Computed properties of Ba2In (P-62m)

This crystal was built from Sr2In (P-62m; itself a constructed crystal) by replacing Sr by Ba.

Structure relaxed by r2SCAN in our DFT code. Relaxed separately: the hybrid HSE06 (our DFT code), PBEsol (our DFT code) and the machine-learned potential PET-OMAD-S.

Computing times, on virtual CPUs of a shared AMD EPYC server
Method | k-points | One run
r2SCAN (our DFT code) | 4×4×7 | 72 s on 1 CPU
r2SCAN (GPAW) | 4×4×7 | not given
PBEsol (our DFT code) | 4×4×7 | 44 s on 1 CPU
r2SCAN+SOC (our DFT code) | 4×4×7 | 1.8 min on 2 CPUs
HSE06 (our DFT code) | 4×4×7 | 76 s on 8 CPUs
HSE12 (our DFT code) | 4×4×7 | 76 s on 8 CPUs
PET-OMAD-S | n/a | under 1 s on 1 CPU
One run is the wall time to compute the 9-atom cell from scratch, at fixed geometry with those k-points, plus any analysis of its bands, orbitals and charges, which differs between methods.

The cell's proportions changed by 39% as it relaxed. HSE06 tends to make a metal's bands too wide and its moments too large, so a GGA is often nearer to measurement. The density of states is a broadened average over interpolated bands, and can be 20% or more from the value at the Fermi level itself.

The crystal is hexagonal (P-62m). Its primitive cell in POSCAR format:
Ba2In
1.0
9.1184 0 0
-4.5592 7.8968 0
0 0 5.757
Ba In
6 3
Direct
0.4141 0 0
0.5859 0.5859 0
0 0.4141 0
0.7446 0 0.5
0.2554 0.2554 0.5
0 0.7446 0.5
0 0 0
0.3333 0.6667 0.5
0.6667 0.3333 0.5

Property | Method and value
Formation energy (eV/atom) | r2SCAN gives −0.405, HSE06 gives −0.335, PBEsol gives −0.309, PET-OMAD-S gives −0.312
Volume per atom (Å³) | r2SCAN gives 46.06, HSE06 gives 46.90, PBEsol gives 42.95, PET-OMAD-S gives 43.53
Bulk modulus (GPa) | PET-OMAD-S gives 17
Density of states at E_F (states/eV per atom) | r2SCAN gives 1.18, HSE06 gives 0.95, PBEsol gives 1.20
Highest phonon at Γ (cm⁻¹) | HSE06 gives 99, PBEsol gives 104, PET-OMAD-S gives 98

It has no band gap in r2SCAN. It has none in HSE06 or HSE12 either.

At 0 K, r2SCAN finds almost no stiffness against one strain.